Relaxed structures: P63mc CdS(11-20) on I222 Ag2BaSnS4(001)

1 cell of CdS(11-20) on 1 of Ag2BaSnS4(001), with [0001] along [100]; the film is strained by +1.2% and −0.5% in the plane and −0.3% along its normal. The learned potential PET-MAD placed the film on the substrate, for up to three pairs of terminations. DFT then relaxed up to 6 Å on each side of the interface, with the rest of the substrate held and the rest of the film rigid, and the same atoms of each slab alone.

The interface (12 Ag, 6 Ba, 18 Cd, 42 S and 6 Sn atoms), relaxed in r2SCAN+rVV10:
84
Lattice="6.8451 0 0 0 7.1502 0 0 0 56" pbc="T T F"
Ag 6.836 0.015 7.446
S 4.918 1.414 7.377
S 1.908 5.763 7.377
Sn 3.416 0.009 8.623
Ba 0.001 3.582 8.886
S 2.076 1.412 10.092
S 4.763 5.752 10.081
Ag 6.844 0.006 10.403
Ag 3.42 3.58 11.213
S 5.463 2.164 11.439
S 1.377 4.994 11.441
Ba 3.423 0 12.797
Sn 0 3.575 12.797
S 1.39 2.184 14.176
S 5.455 4.966 14.176
Ag 3.423 3.575 14.32
Ag 0 0 15.318
S 4.813 1.391 15.463
S 2.032 5.759 15.463
Sn 3.423 0 16.842
Ba 0 3.575 16.842
S 2.032 1.391 18.221
S 4.813 5.759 18.221
Ag 0 0 18.365
Ag 3.423 3.575 19.363
S 5.455 2.184 19.508
S 1.39 4.966 19.508
Ba 3.423 0 20.886
Sn 0 3.575 20.886
S 1.39 2.184 22.265
S 5.455 4.966 22.265
Ag 3.423 3.575 22.41
Ag 0 0 23.408
S 4.813 1.391 23.552
S 2.032 5.759 23.552
Sn 3.423 0 24.931
Ba 0 3.575 24.931
S 2.047 1.406 26.302
S 4.812 5.755 26.3
Ag 6.838 0.026 26.479
Ag 3.418 3.566 27.389
S 1.378 4.99 27.597
S 5.479 2.19 27.653
Ba 3.43 7.117 28.931
Sn 0.007 3.624 29.017
S 1.569 2.198 30.158
S 5.406 5.046 30.286
Ag 3.567 3.497 30.445
S 4.972 1.231 31.843
S 1.764 5.848 31.85
Cd 0.61 0.93 32.184
Cd 4.158 6.111 32.529
Cd 0.901 4.692 33.92
Cd 4.212 2.312 33.999
S 1.665 2.276 34.08
S 5.196 4.651 34.22
Cd 0.823 1.091 36.149
S 5.116 1.124 36.093
S 1.693 5.852 36.093
Cd 4.226 5.907 36.209
S 1.73 2.286 38.194
Cd 4.278 2.282 38.193
Cd 0.855 4.672 38.194
S 5.153 4.668 38.194
Cd 0.855 1.097 40.262
S 5.153 1.093 40.262
S 1.73 5.861 40.262
Cd 4.278 5.857 40.261
S 1.73 2.286 42.33
Cd 4.278 2.282 42.329
Cd 0.855 4.672 42.33
S 5.153 4.668 42.33
Cd 0.832 1.074 44.349
Cd 4.252 5.88 44.348
S 5.124 1.116 44.419
S 1.699 5.838 44.422
S 1.693 2.243 46.44
S 5.113 4.713 46.437
Cd 4.266 2.318 46.529
Cd 0.842 4.636 46.533
Cd 0.511 0.69 48.031
Cd 3.934 6.262 48.029
S 5.049 1.214 48.642
S 1.625 5.741 48.644

The strained slab of P63mc CdS(11-20) alone (18 Cd and 18 S atoms), relaxed in r2SCAN+rVV10:
36
Lattice="6.8451 0 0 0 7.1502 0 0 0 30.24" pbc="T T F"
S 5.058 1.218 6.743
S 1.635 5.743 6.739
Cd 0.521 0.691 7.352
Cd 3.943 6.27 7.353
S 1.701 2.247 8.944
Cd 4.275 2.322 8.853
Cd 0.853 4.639 8.85
S 5.124 4.716 8.943
Cd 0.838 1.078 11.032
S 5.13 1.118 10.965
S 1.707 5.843 10.964
Cd 4.26 5.882 11.032
S 1.738 2.29 13.051
Cd 4.286 2.286 13.051
Cd 0.863 4.676 13.051
S 5.161 4.672 13.051
Cd 0.863 1.101 15.119
S 5.161 1.097 15.119
S 1.738 5.865 15.119
Cd 4.286 5.861 15.118
S 1.738 2.29 17.187
Cd 4.286 2.286 17.186
Cd 0.863 4.676 17.187
S 5.161 4.672 17.187
Cd 0.839 1.078 19.207
Cd 4.26 5.883 19.205
S 5.132 1.119 19.276
S 1.707 5.842 19.279
S 1.701 2.247 21.297
S 5.121 4.717 21.294
Cd 4.274 2.322 21.387
Cd 0.85 4.64 21.39
Cd 0.519 0.694 22.889
Cd 3.942 6.266 22.887
S 5.056 1.218 23.499
S 1.633 5.745 23.501
